Relaxed point defects in Ca3Ga2P4 (Pnnm)

Each is one defect in a periodic cell, named by the atoms that it adds and removes. Nearby atoms may have rearranged, and its site needn't be the most stable one. Unless it was free, the lattice is the bulk crystal's, which may come from another functional.

One P vacancy (Ca24Ga16P31, charge +3), relaxed in r2SCAN:
71
Lattice="-6.471 0 8.0194 -6.471 0 -8.0194 0 -15.3078 0" pbc="T T T"
Ca -5.081 -10.616 -6.016
P -8.079 -10.162 -6.015
P -4.857 -5.122 -6.016
Ca -7.878 -4.655 -6.014
Ca -6.516 -15.304 -3.961
P -4.758 -12.788 -4.018
Ca -8.387 -12.244 -4.013
Ga -7.303 -8.934 -4.032
P -4.957 -8.637 -4.012
P -7.974 -6.647 -4.013
Ga -5.627 -6.343 -4.013
Ca -4.765 -3.064 -3.982
P -8.054 -2.481 -4.001
P -1.736 -14.292 -2.099
Ga -10.561 -14.033 -2.021
Ga -4.089 -14.034 -1.994
Ca -5.087 -10.623 -2.01
P -8.075 -10.138 -2.033
P -1.604 -10.137 -1.979
Ca -9.705 -7.641 -2.006
Ca -3.234 -7.641 -2.005
P -4.853 -5.143 -2.003
Ca -7.863 -4.668 -2.003
Ga -8.872 -1.301 -2.003
Ga -2.402 -1.302 -2.004
P -11.213 -1.021 -2.002
P -4.743 -1.021 -2.009
P -8.207 -14.29 -1.912
Ca -0.045 -15.304 -0.051
Ca -8.268 -12.117 -0.089
P -11.23 -12.788 0.004
P -4.926 -12.831 0.007
Ca -1.917 -12.244 0.001
Ga -7.291 -8.944 -0.005
Ga -0.834 -8.933 0.021
P -4.952 -8.655 -0.003
P -11.432 -8.637 0.001
P -7.964 -6.665 -0.003
P -1.507 -6.646 0.002
Ga -5.613 -6.356 -0.006
Ga -12.105 -6.343 0.002
Ca -11.235 -3.065 -0.03
Ca -4.57 -3.073 0.008
P -8.063 -2.475 0.019
P -1.582 -2.482 -0.006
Ca -6.388 -0.052 -0.035
P -1.717 -14.283 2.004
Ga -4.074 -14.017 2.003
Ga -10.877 -13.912 2.002
Ca -5.062 -10.642 2.005
P -8.065 -10.183 2.006
Ca -3.227 -7.652 2.005
Ca -9.707 -7.639 2.004
P -4.835 -5.156 2.003
Ca -7.784 -4.716 2.005
Ga -8.983 -1.703 2.006
Ga -2.38 -1.286 2.007
P -4.743 -1.016 2.004
P -11.133 -0.906 2.004
P -4.927 -12.832 3.999
Ga -7.293 -8.942 4.014
P -4.951 -8.652 4.011
P -7.965 -6.664 4.012
Ga -5.613 -6.353 4.011
Ca -4.572 -3.073 4
P -8.064 -2.476 3.992
Ca -6.389 -0.053 4.043
Ca -8.263 -12.119 4.098
Ca -5.087 -10.621 6.017
P -4.854 -5.143 6.011
Ca -7.864 -4.667 6.012

One P vacancy (Ca24Ga16P31, charge -3), relaxed in r2SCAN:
71
Lattice="-6.471 0 8.0194 -6.471 0 -8.0194 0 -15.3078 0" pbc="T T T"
P -8.102 -10.181 -5.988
Ca -7.744 -4.648 -6.033
P -4.826 -5.021 -5.908
Ca -5.229 -10.893 -5.813
Ca -6.443 -15.266 -3.971
Ca -8.389 -12.295 -3.977
Ga -7.327 -8.95 -3.985
P -4.97 -8.642 -3.995
P -8.004 -6.655 -3.985
Ga -5.629 -6.316 -3.994
Ca -4.602 -2.966 -3.956
P -8.072 -2.47 -4.023
P -4.819 -12.831 -3.834
P -8.195 -14.281 -1.988
P -1.654 -14.264 -1.981
Ca -5.132 -10.675 -1.974
P -8.07 -10.173 -2.005
Ca -3.19 -7.654 -1.964
P -4.872 -5.146 -1.971
Ca -7.977 -4.621 -2.018
Ga -2.33 -1.27 -1.99
Ga -8.893 -1.235 -2.007
P -11.222 -0.99 -2.038
P -4.692 -0.967 -1.964
Ga -4.033 -13.979 -1.939
Ga -10.662 -13.856 -1.936
Ca -9.85 -7.717 -1.882
Ca -12.809 -15.197 -0.003
Ca -6.483 -15.244 -0.001
P -4.804 -12.792 -0.002
Ca -8.838 -12.27 -0.002
Ca -1.999 -12.227 -0.002
P -11.224 -9.458 -0.002
Ga -0.604 -9.064 -0.002
Ga -7.351 -8.963 -0.002
P -4.986 -8.64 -0.002
P -1.288 -6.744 -0.002
P -8.008 -6.645 -0.002
Ga -11.809 -6.427 -0.002
Ga -5.668 -6.339 -0.003
Ca -11.135 -2.983 -0.002
Ca -4.615 -3.014 -0.002
P -8.105 -2.484 -0.002
P -1.559 -2.477 -0.003
Ga -4.032 -13.98 1.934
Ga -10.664 -13.855 1.928
Ca -9.85 -7.717 1.878
P -8.196 -14.28 1.983
P -1.653 -14.264 1.976
Ca -5.131 -10.676 1.971
P -8.07 -10.173 2.002
Ca -3.19 -7.654 1.96
P -4.872 -5.147 1.966
Ca -7.976 -4.622 2.015
Ga -2.33 -1.269 1.985
Ga -8.893 -1.235 2.003
P -11.221 -0.989 2.032
P -4.692 -0.967 1.96
P -4.818 -12.831 3.829
Ca -6.443 -15.265 3.966
Ca -8.392 -12.295 3.973
Ga -7.327 -8.95 3.982
P -4.969 -8.642 3.991
P -8.004 -6.655 3.981
Ga -5.629 -6.316 3.99
Ca -4.602 -2.968 3.951
P -8.071 -2.47 4.019
Ca -5.231 -10.894 5.808
P -4.826 -5.021 5.904
P -8.104 -10.183 5.984
Ca -7.744 -4.648 6.028

One P vacancy (Ca24Ga16P31, charge -1), relaxed in r2SCAN:
71
Lattice="-6.471 0 8.0194 -6.471 0 -8.0194 0 -15.3078 0" pbc="T T T"
Ca -5.102 -10.734 -6.014
P -4.863 -5.154 -6.014
Ca -7.857 -4.62 -6.015
Ca -6.414 -15.288 -4.05
Ca -4.525 -2.968 -4.061
Ca -8.284 -12.314 -3.985
Ga -7.327 -8.972 -4.012
P -4.977 -8.676 -4.012
P -7.984 -6.668 -4.021
Ga -5.629 -6.362 -4.015
P -8.085 -2.487 -4.038
P -4.951 -12.755 -3.918
P -1.758 -14.309 -2.073
Ga -10.604 -13.994 -2.012
Ga -4.131 -13.994 -1.995
Ca -5.124 -10.685 -1.968
P -8.115 -10.162 -1.995
P -1.643 -10.16 -2.015
Ca -9.721 -7.654 -2.003
Ca -3.25 -7.655 -2.007
P -11.324 -5.151 -1.988
P -4.854 -5.152 -2.023
Ca -7.848 -4.633 -2.044
Ga -8.862 -1.33 -2.008
Ga -2.385 -1.33 -2.008
P -11.228 -1.004 -2.024
P -4.753 -1.005 -1.987
P -8.231 -14.31 -1.938
P -11.426 -12.75 -0.094
P -8.07 -2.586 -0.071
Ca -12.885 -15.285 0.04
P -4.909 -12.835 0.046
Ca -1.814 -12.313 -0.026
Ca -8.46 -12.248 0.03
Ga -0.851 -8.971 0.004
Ga -7.322 -8.942 -0.003
P -11.448 -8.674 0.002
P -4.974 -8.65 0.005
P -1.513 -6.668 0.01
P -7.991 -6.648 -0.006
Ga -12.103 -6.359 0.005
Ga -5.642 -6.342 -0.008
Ca -4.653 -3.036 -0.014
P -1.608 -2.49 0.021
Ca -6.509 -0.055 0.041
Ca -10.998 -2.967 0.05
P -1.745 -14.311 2.004
Ga -4.091 -14.028 2.007
Ga -10.179 -13.866 2.005
Ca -5.08 -10.684 2.005
P -1.641 -10.178 2.005
P -8.078 -10.149 2.004
Ca -9.717 -7.665 2.004
Ca -3.248 -7.651 2.004
P -4.868 -5.152 2.005
Ca -7.888 -4.608 2.003
Ga -2.407 -1.314 1.998
Ga -8.577 -1.094 2.003
P -4.751 -1.033 2.003
P -10.994 -0.862 2.004
P -4.91 -12.836 3.966
Ca -8.453 -12.247 3.978
Ga -7.322 -8.943 4.01
P -4.972 -8.647 4.003
P -7.993 -6.65 4.014
Ga -5.642 -6.34 4.018
Ca -4.658 -3.035 4.022
Ca -6.511 -0.055 3.964
P -8.067 -2.589 4.078
Ca -5.125 -10.682 5.976
Ca -7.847 -4.635 6.05

One P vacancy (Ca24Ga16P31, charge +2, atomic moments summing to 0.3 μB), relaxed in r2SCAN:
71
Lattice="-6.471 0 8.0194 -6.471 0 -8.0194 0 -15.3078 0" pbc="T T T"
Ca -5.082 -10.66 -6.015
P -8.087 -10.16 -6.014
Ca -7.86 -4.641 -6.015
Ca -6.491 -15.284 -3.99
P -4.729 -12.829 -4.041
Ca -8.404 -12.254 -4.016
Ga -7.309 -8.941 -4.024
P -4.961 -8.652 -4.016
P -7.976 -6.647 -4.012
Ga -5.626 -6.348 -4.015
Ca -4.683 -3.049 -3.992
P -8.065 -2.479 -4.01
P -1.73 -14.285 -2.06
P -8.2 -14.283 -1.952
Ga -10.56 -14.025 -2.023
Ga -4.089 -14.026 -1.991
Ca -5.079 -10.65 -2.019
P -8.078 -10.152 -2.023
P -1.607 -10.152 -1.989
Ca -9.707 -7.645 -2.004
Ca -3.236 -7.645 -2.007
P -4.855 -5.146 -2.005
Ca -7.86 -4.646 -2.005
Ga -8.869 -1.29 -2.015
Ga -2.402 -1.293 -1.995
P -11.223 -1.008 -2.017
P -4.754 -1.008 -1.995
Ca -8.264 -12.172 -0.055
Ca -0.02 -15.284 -0.022
P -11.2 -12.829 0.028
P -4.936 -12.826 0.011
Ca -1.933 -12.255 0.004
Ga -7.299 -8.947 -0.006
Ga -0.839 -8.943 0.014
P -11.435 -8.652 0.004
P -4.957 -8.656 -0.007
P -7.973 -6.659 -0.004
P -1.508 -6.648 0.001
Ga -5.625 -6.352 -0.004
Ga -12.104 -6.348 0.003
Ca -4.585 -3.059 0.005
Ca -11.152 -3.048 -0.02
P -8.106 -2.46 0.016
P -1.594 -2.479 0
Ca -6.446 -0.049 -0.005
P -1.743 -14.281 2.004
Ga -10.606 -14.033 2.003
Ga -4.095 -14.02 2.006
Ca -5.067 -10.643 2.004
P -8.065 -10.176 2.006
Ca -9.707 -7.651 2.004
Ca -3.235 -7.646 2.004
P -4.856 -5.154 2.003
P -11.322 -5.141 2.003
Ca -7.845 -4.663 2.004
Ga -8.926 -1.411 2.007
Ga -2.392 -1.289 2.005
P -11.211 -0.984 2.004
P -4.753 -1.021 2.004
P -4.938 -12.824 3.996
Ga -7.299 -8.944 4.015
P -4.955 -8.656 4.015
P -7.971 -6.657 4.012
Ga -5.619 -6.352 4.012
Ca -4.585 -3.059 4.004
P -8.106 -2.462 3.996
Ca -6.446 -0.05 4.014
Ca -8.264 -12.173 4.064
Ca -5.079 -10.65 6.027
P -4.855 -5.147 6.013
Ca -7.86 -4.647 6.014

One Ca vacancy (Ca23Ga16P32, charge -2), relaxed in r2SCAN:
71
Lattice="-6.471 0 8.0194 -6.471 0 -8.0194 0 -15.3078 0" pbc="T T T"
Ca -4.955 -10.69 -6.03
P -8.022 -10.166 -6.006
P -4.854 -5.141 -6.015
Ca -7.869 -4.629 -6.029
Ca -6.478 -15.295 -3.986
P -4.843 -12.799 -4.009
Ca -8.316 -12.295 -3.971
Ga -7.317 -8.954 -3.978
P -4.956 -8.658 -3.997
P -7.979 -6.626 -4.027
Ga -5.628 -6.361 -4.007
Ca -4.632 -3.01 -4.007
P -8.108 -2.531 -4.024
P -8.228 -14.304 -1.996
P -1.703 -14.331 -2.022
Ga -4.035 -13.989 -2.013
Ca -5.197 -10.724 -1.977
P -8.122 -10.15 -2.036
Ca -9.689 -7.654 -2.026
Ca -3.225 -7.698 -1.995
P -4.86 -5.152 -1.999
Ca -7.872 -4.622 -2.001
Ga -8.857 -1.267 -2.028
Ga -2.41 -1.304 -2.012
P -11.22 -1.005 -2.011
P -4.758 -0.979 -1.991
Ga -10.543 -13.974 -1.927
Ca -6.498 -15.092 -0.001
P -11.492 -12.833 0
P -4.67 -12.775 -0.001
Ca -1.709 -12.309 -0.001
Ga -7.374 -9.022 0
Ga -0.813 -8.983 -0.001
P -4.993 -8.675 -0.001
P -11.41 -8.639 0.001
P -7.984 -6.659 0
P -1.498 -6.668 -0.001
Ga -12.092 -6.351 -0.001
Ga -5.645 -6.374 -0.001
Ca -11.04 -3.009 -0.001
Ca -4.71 -2.987 -0.001
P -8.071 -2.491 -0.001
P -1.678 -2.526 -0.001
Ca -0.02 -0.051 -0.001
Ga -10.543 -13.974 1.927
P -8.227 -14.304 1.994
P -1.703 -14.331 2.021
Ga -4.035 -13.99 2.012
Ca -5.197 -10.724 1.976
P -8.122 -10.15 2.034
Ca -9.689 -7.654 2.025
Ca -3.225 -7.698 1.994
P -4.861 -5.153 1.997
Ca -7.872 -4.622 2
Ga -8.856 -1.267 2.026
Ga -2.411 -1.304 2.01
P -11.22 -1.005 2.01
P -4.759 -0.979 1.989
Ca -6.478 -15.293 3.984
P -4.842 -12.798 4.008
Ca -8.316 -12.294 3.97
Ga -7.317 -8.955 3.978
P -4.956 -8.658 3.997
P -7.979 -6.626 4.026
Ga -5.628 -6.361 4.006
Ca -4.635 -3.01 4.006
P -8.106 -2.53 4.022
Ca -4.955 -10.69 6.03
P -8.024 -10.166 6.005
P -4.854 -5.141 6.014
Ca -7.869 -4.63 6.028

One Ga vacancy (Ca24Ga15P32, charge -3), relaxed in r2SCAN:
71
Lattice="-6.471 0 8.0194 -6.471 0 -8.0194 0 -15.3078 0" pbc="T T T"
Ca -5.068 -10.852 -6.013
Ca -7.795 -4.603 -6.015
Ca -6.311 -15.225 -4.066
Ca -8.208 -12.317 -3.98
Ga -7.316 -8.979 -3.998
P -4.967 -8.701 -4.002
P -7.982 -6.654 -4.008
Ga -5.624 -6.398 -4.011
Ca -4.599 -3.046 -4.013
P -8.069 -2.52 -4.008
P -4.936 -12.69 -3.822
P -8.187 -14.324 -2.013
P -1.712 -14.325 -1.998
Ga -10.561 -13.946 -2.027
Ga -4.084 -13.946 -1.986
P -8.12 -10.149 -1.982
P -1.649 -10.149 -2.027
Ca -9.72 -7.662 -2.007
Ca -3.249 -7.664 -2.001
P -4.866 -5.165 -1.995
Ca -7.853 -4.598 -2.003
Ga -8.845 -1.301 -2.006
Ga -2.372 -1.302 -2.012
P -11.194 -0.994 -2.023
P -4.72 -0.993 -1.99
Ca -5.12 -10.692 -1.916
P -11.411 -12.689 -0.189
Ca -6.45 -15.296 0.027
P -4.76 -12.793 0.048
Ca -1.733 -12.317 -0.031
Ga -7.338 -8.956 0.007
Ga -0.842 -8.977 -0.011
P -11.439 -8.7 -0.007
P -4.982 -8.636 0.028
P -1.511 -6.653 -0.002
P -7.999 -6.638 0.007
Ga -12.099 -6.397 0.002
Ga -5.65 -6.342 0.011
Ca -11.07 -3.047 0.001
Ca -4.6 -2.993 -0.001
P -8.103 -2.496 -0.004
P -1.594 -2.523 -0.01
Ca -12.78 -15.227 0.055
Ca -8.543 -12.385 0.06
P -8.057 -14.297 2.004
P -1.684 -14.313 2.003
Ga -4.029 -13.994 2.006
Ca -5.092 -10.721 2.004
P -8.09 -10.163 2.006
P -1.617 -10.165 2.005
Ca -9.727 -7.692 2.004
Ca -3.231 -7.649 2.004
P -11.317 -5.223 2.005
P -4.877 -5.134 2.003
Ca -7.905 -4.567 2.004
Ga -2.325 -1.308 1.999
P -11.318 -1.24 2.005
Ga -9.036 -1.078 2
P -4.67 -1.007 2.004
Ca -8.538 -12.385 3.949
Ca -6.452 -15.299 3.979
P -4.765 -12.792 3.961
Ga -7.335 -8.959 4.005
P -4.978 -8.634 3.981
P -8.004 -6.642 4.002
Ga -5.654 -6.343 3.991
Ca -4.602 -2.994 4.008
P -8.101 -2.499 4.011
Ca -5.121 -10.69 5.925
P -4.869 -5.168 6
Ca -7.853 -4.6 6.008

One Ga vacancy (Ca24Ga15P32, charge -2, atomic moments summing to 0.5 μB), relaxed in r2SCAN:
71
Lattice="-6.471 0 8.0194 -6.471 0 -8.0194 0 -15.3078 0" pbc="T T T"
Ca -5.06 -10.835 -6.016
Ca -7.808 -4.614 -6.015
Ca -6.315 -15.215 -4.067
Ca -8.222 -12.303 -3.988
Ga -7.316 -8.976 -4.005
P -4.969 -8.691 -4.005
P -7.981 -6.655 -4.01
Ga -5.624 -6.389 -4.013
Ca -4.592 -3.042 -4.001
P -8.057 -2.501 -4.023
P -4.911 -12.697 -3.839
P -8.194 -14.317 -2.022
P -1.723 -14.317 -1.988
Ga -10.573 -13.939 -2.028
Ga -4.103 -13.941 -1.989
P -8.118 -10.147 -1.991
P -1.646 -10.147 -2.017
Ca -9.72 -7.661 -2.008
Ca -3.25 -7.663 -2.001
P -4.864 -5.157 -1.997
Ca -7.851 -4.619 -2.014
Ga -8.838 -1.295 -2.022
Ga -2.367 -1.294 -1.994
P -11.192 -0.989 -2.024
P -4.722 -0.991 -1.988
Ca -5.122 -10.685 -1.93
P -11.382 -12.698 -0.174
Ca -6.464 -15.301 0.002
Ca -8.512 -12.345 0.023
Ca -1.75 -12.303 -0.023
Ga -7.336 -8.961 0.005
Ga -0.84 -8.974 -0.004
P -11.439 -8.69 -0.006
P -4.982 -8.636 0.023
P -1.508 -6.653 0
P -7.995 -6.645 0.004
Ga -12.096 -6.387 0.004
Ga -5.646 -6.343 0.009
Ca -11.063 -3.043 -0.01
Ca -4.616 -3 0
P -8.071 -2.514 -0.023
P -1.585 -2.502 0.008
Ca -12.785 -15.215 0.055
P -4.816 -12.809 0.054
P -8.2 -14.353 2.005
P -1.696 -14.307 2.004
Ga -4.043 -13.997 2
Ca -5.089 -10.702 2.004
P -8.092 -10.169 2.006
P -1.623 -10.167 2.004
Ca -9.727 -7.69 2.004
Ca -3.234 -7.647 2.004
P -11.316 -5.195 2.006
P -4.876 -5.133 2.003
Ca -7.889 -4.605 2.004
Ga -8.916 -1.261 2.006
Ga -2.349 -1.293 2.001
P -11.216 -1.172 2.005
P -4.711 -1.001 2.004
P -4.815 -12.81 3.948
Ca -6.464 -15.301 4.006
Ca -8.51 -12.345 3.988
Ga -7.335 -8.962 4.007
P -4.979 -8.635 3.986
P -8 -6.648 4.005
Ga -5.65 -6.344 3.994
Ca -4.617 -3.001 4.008
P -8.069 -2.517 4.031
Ca -5.121 -10.685 5.938
P -4.867 -5.16 6.002
Ca -7.852 -4.62 6.021

One interstitial P atom (Ca24Ga16P33, charge +1), loosely relaxed in r2SCAN:
73
Lattice="-6.471 0 8.0194 -6.471 0 -8.0194 0 -15.3078 0" pbc="T T T"
Ca -5.235 -10.815 -6.006
Ca -7.882 -4.617 -6.013
Ga -7.28 -8.936 -4.052
P -4.923 -8.678 -4.088
P -4.871 -12.83 -4.006
Ca -8.334 -12.327 -3.987
P -7.93 -6.639 -4.008
Ga -5.585 -6.359 -4.029
Ca -4.607 -3.016 -4.018
P -8.103 -2.513 -4.006
Ca -6.492 -0.024 -3.998
Ca -3.221 -7.623 -2.063
P -8.238 -14.314 -1.993
P -1.742 -14.334 -2.022
Ga -10.597 -14.047 -2.001
Ga -4.087 -14.026 -1.999
Ca -4.969 -10.685 -2.022
P -1.704 -10.2 -2.03
P -7.957 -10.128 -2.027
Ca -9.623 -7.59 -1.978
P -11.287 -5.143 -1.999
P -4.773 -5.14 -2.03
Ca -7.777 -4.594 -2.008
Ga -8.883 -1.311 -1.999
Ga -2.414 -1.321 -2.012
P -11.236 -1.034 -2.011
P -4.76 -1.014 -2.005
Ca -6.483 -15.294 -0.002
P -11.474 -12.925 -0.001
P -4.847 -12.805 -0.002
Ca -1.852 -12.371 -0.002
Ca -8.441 -12.299 -0.002
P -9.807 -9.659 0.002
Ga -1.081 -9.062 0
Ga -7.155 -8.875 -0.002
P -11.643 -8.636 0
P -4.822 -8.641 -0.001
P -1.458 -6.701 -0.001
P -7.845 -6.604 -0.001
Ga -5.506 -6.32 -0.003
Ga -12.095 -6.228 -0.001
Ca -11.049 -3.02 -0.001
Ca -4.619 -3.008 -0.001
P -8.085 -2.505 -0.002
P -1.655 -2.537 -0.001
Ca -0.048 -0.081 -0.001
P -8.238 -14.313 1.99
P -1.742 -14.334 2.019
Ga -10.598 -14.047 1.998
Ga -4.087 -14.026 1.995
Ca -4.968 -10.686 2.019
P -1.705 -10.202 2.027
P -7.96 -10.126 2.022
Ca -9.625 -7.587 1.977
P -11.289 -5.142 1.997
P -4.775 -5.142 2.027
Ca -7.775 -4.593 2.005
Ga -8.884 -1.311 1.996
Ga -2.415 -1.321 2.009
P -11.237 -1.035 2.008
P -4.761 -1.013 2.002
Ca -3.221 -7.623 2.06
P -4.87 -12.831 4.003
Ca -8.334 -12.326 3.984
Ga -7.281 -8.934 4.049
P -7.929 -6.638 4.006
Ga -5.584 -6.359 4.028
Ca -4.607 -3.017 4.015
P -8.102 -2.512 4.002
Ca -6.492 -0.024 3.995
P -4.924 -8.678 4.085
Ca -5.233 -10.814 6.004
Ca -7.88 -4.616 6.011

One interstitial P atom (Ca24Ga16P33, charge +3), loosely relaxed in r2SCAN:
73
Lattice="-6.471 0 8.0194 -6.471 0 -8.0194 0 -15.3078 0" pbc="T T T"
Ca -5.013 -10.628 -5.991
P -8.031 -10.164 -6.032
Ca -7.838 -4.653 -6.026
P -4.833 -1.014 -5.918
Ca -8.28 -12.172 -4.025
Ga -7.275 -8.923 -4.029
P -4.93 -8.631 -4.017
P -7.954 -6.644 -4.017
Ga -5.609 -6.335 -4.014
Ca -4.657 -3.092 -3.965
P -8.118 -2.524 -4.032
P -4.978 -12.762 -3.877
Ca -6.56 -0.073 -3.916
Ga -10.756 -14.052 -2.387
Ga -8.961 -1.449 -2.077
P -1.736 -14.267 -2.05
Ga -4.103 -14.022 -1.962
Ca -5.045 -10.571 -1.999
P -8.055 -10.117 -2.025
Ca -9.688 -7.621 -2.006
Ca -3.204 -7.629 -2.006
P -11.309 -5.132 -2.004
P -4.84 -5.147 -1.996
Ca -7.847 -4.651 -2.007
Ga -2.379 -1.292 -1.992
P -4.732 -1.012 -1.996
P -8.375 -14.315 -1.924
Ca -0.005 -15.274 -0.003
P -9.517 -14.649 -0.002
P -10.915 -12.937 -0.003
P -4.942 -12.816 -0.003
Ca -2.04 -12.223 -0.003
Ca -7.952 -12.056 -0.003
Ga -7.29 -8.888 -0.002
Ga -0.808 -8.942 -0.002
P -11.406 -8.671 -0.002
P -4.943 -8.618 -0.003
P -1.475 -6.653 -0.003
P -7.966 -6.625 -0.002
Ga -12.076 -6.352 -0.004
Ga -5.616 -6.327 -0.002
Ca -4.529 -3.074 -0.002
Ca -11.197 -3.037 -0.002
P -8.17 -2.477 -0.002
P -1.569 -2.465 -0.004
Ca -6.418 -0.111 -0.003
P -8.375 -14.314 1.918
P -1.735 -14.267 2.044
Ga -4.102 -14.022 1.956
Ca -5.045 -10.571 1.992
P -8.055 -10.117 2.019
Ca -9.687 -7.621 2.001
Ca -3.205 -7.629 2
P -11.31 -5.133 1.997
P -4.841 -5.146 1.993
Ca -7.847 -4.651 2.002
Ga -2.378 -1.292 1.984
P -4.731 -1.011 1.991
Ga -8.962 -1.449 2.072
Ga -10.756 -14.052 2.38
P -4.978 -12.762 3.871
Ca -6.56 -0.073 3.91
Ca -8.28 -12.171 4.02
Ga -7.274 -8.923 4.022
P -4.929 -8.632 4.012
P -7.955 -6.645 4.012
Ga -5.61 -6.335 4.01
Ca -4.656 -3.092 3.959
P -8.118 -2.524 4.025
P -4.833 -1.015 5.913
Ca -5.013 -10.628 5.986
P -8.031 -10.163 6.027
Ca -7.838 -4.653 6.02

One interstitial P atom (Ca24Ga16P33, charge -1), loosely relaxed in r2SCAN:
73
Lattice="-6.471 0 8.0194 -6.471 0 -8.0194 0 -15.3078 0" pbc="T T T"
P -4.923 -5.102 -6.012
Ca -7.894 -4.614 -6.028
Ca -8.199 -12.265 -4.087
Ga -7.384 -8.941 -4.058
Ca -6.463 -0.027 -4.09
P -4.799 -12.813 -4.04
P -5.033 -8.591 -4.028
P -8.046 -6.617 -4
Ga -5.703 -6.311 -4.012
Ca -4.624 -3.031 -4.016
P -8.104 -2.52 -4.026
P -8.075 -14.339 -2.064
Ga -10.398 -14.065 -2.13
Ca -5.052 -10.617 -2.057
P -1.766 -10.093 -2.05
P -1.769 -14.32 -2
Ga -4.115 -14.02 -2.044
P -8.097 -10.15 -2.03
Ca -9.765 -7.651 -1.988
Ca -3.29 -7.597 -2.011
P -4.92 -5.115 -2.005
Ca -7.906 -4.619 -2.006
Ga -8.839 -1.31 -2.024
Ga -2.399 -1.3 -1.983
P -11.19 -1.002 -1.998
P -4.755 -1.02 -2.026
Ca -12.84 -14.978 0.021
P -10.684 -12.931 -0.019
P -4.988 -12.813 -0.012
Ca -7.948 -12.297 -0.015
Ca -2.201 -12.264 -0.03
Ga -0.912 -9.011 0.034
Ga -7.351 -8.942 -0.024
P -11.518 -8.6 0.029
P -5.01 -8.629 -0.004
P -8.018 -6.634 -0.003
P -1.557 -6.631 0.001
Ga -12.163 -6.323 -0.002
Ga -5.674 -6.328 -0.006
Ca -11.189 -2.979 -0.001
Ca -4.594 -3.032 -0.006
P -8.122 -2.526 -0.009
P -1.594 -2.478 0.002
Ca -6.467 -0.1 -0.021
P -12.558 -12.047 0.319
P -8.035 -14.353 2.046
P -1.821 -14.34 2.003
Ga -4.156 -14.033 2.026
Ca -11.134 -10.614 2.038
P -8.092 -10.133 2.011
P -1.875 -10.063 2.026
Ca -9.765 -7.554 1.996
Ca -3.315 -7.576 2.018
P -4.923 -5.115 2.004
Ca -7.865 -4.598 1.998
Ga -8.822 -1.316 2.013
Ga -2.424 -1.307 1.994
P -11.177 -0.999 2.001
P -4.786 -1.042 2.012
Ga -10.353 -14.082 2.089
Ca -5.004 -10.605 2.056
P -4.849 -12.802 4.025
Ca -8.196 -12.299 4.039
Ga -7.395 -8.91 4.027
P -5.045 -8.614 4.049
P -8.043 -6.59 4.002
Ga -5.692 -6.323 4.028
Ca -4.632 -3.036 4.02
P -8.098 -2.519 4.03
Ca -6.455 -0.044 4.083
P -4.897 -5.117 6.016
Ca -7.879 -4.611 6.037
Ca -5.155 -10.689 6.096

One interstitial P atom (Ca24Ga16P33, charge -3), loosely relaxed in r2SCAN:
73
Lattice="-6.471 0 8.0194 -6.471 0 -8.0194 0 -15.3078 0" pbc="T T T"
P -4.916 -5.115 -6.015
Ca -7.88 -4.599 -6.029
Ca -8.117 -12.301 -4.068
Ca -6.463 -0.037 -4.073
Ga -7.392 -8.938 -4.04
P -5.038 -8.597 -4.019
P -8.049 -6.604 -3.998
Ga -5.702 -6.312 -4.015
Ca -4.619 -3.003 -4.035
P -8.093 -2.527 -4.011
P -4.992 -12.757 -3.876
Ga -10.415 -14.01 -2.208
P -8.068 -14.361 -2.077
P -1.81 -14.326 -2.008
Ga -4.169 -14.006 -1.999
Ca -5.037 -10.619 -2.016
P -8.142 -10.133 -2.018
P -1.79 -10.092 -2.049
Ca -9.772 -7.633 -1.986
Ca -3.295 -7.594 -2.003
P -4.923 -5.109 -2.001
Ca -7.905 -4.587 -1.997
Ga -8.845 -1.3 -2.012
Ga -2.405 -1.307 -1.993
P -11.188 -1.002 -2.022
P -4.763 -1.031 -2.011
P -10.6 -12.984 -0.054
Ca -12.803 -14.948 0.007
P -4.957 -12.815 0.001
Ca -7.933 -12.329 0.001
Ca -2.163 -12.288 -0.017
Ga -0.899 -9.037 0.016
Ga -7.381 -8.937 -0.009
P -11.512 -8.636 0.027
P -5.04 -8.611 0.005
P -8.044 -6.606 0.002
P -1.547 -6.633 0
Ga -12.147 -6.347 0.004
Ga -5.697 -6.315 -0.001
Ca -4.539 -3.021 -0.002
Ca -11.195 -2.917 0.01
P -8.167 -2.525 -0.004
P -1.565 -2.478 -0.007
Ca -6.503 -0.122 -0.02
P -12.495 -12.087 0.191
P -1.84 -14.348 2.003
Ga -4.187 -14.026 1.993
Ca -5.005 -10.619 2.03
P -8.123 -10.129 2.019
P -1.85 -10.07 2.033
Ca -9.77 -7.588 2.003
Ca -3.308 -7.581 2.011
P -4.924 -5.113 2.003
Ca -7.885 -4.574 1.998
Ga -8.825 -1.287 2.002
Ga -2.426 -1.325 1.996
P -11.163 -0.956 2.023
P -4.787 -1.048 2
P -7.981 -14.378 2.056
Ca -11.178 -10.709 2.068
Ga -10.344 -13.967 2.162
P -4.963 -12.77 3.911
Ca -8.179 -12.331 4.019
Ga -7.386 -8.925 4.035
P -5.034 -8.614 4.041
P -8.042 -6.594 4.004
Ga -5.692 -6.323 4.03
Ca -4.61 -3.02 4.026
P -8.107 -2.522 4.015
Ca -6.454 -0.057 4.069
P -4.899 -5.127 6.024
Ca -7.865 -4.596 6.031
Ca -4.979 -10.744 6.051
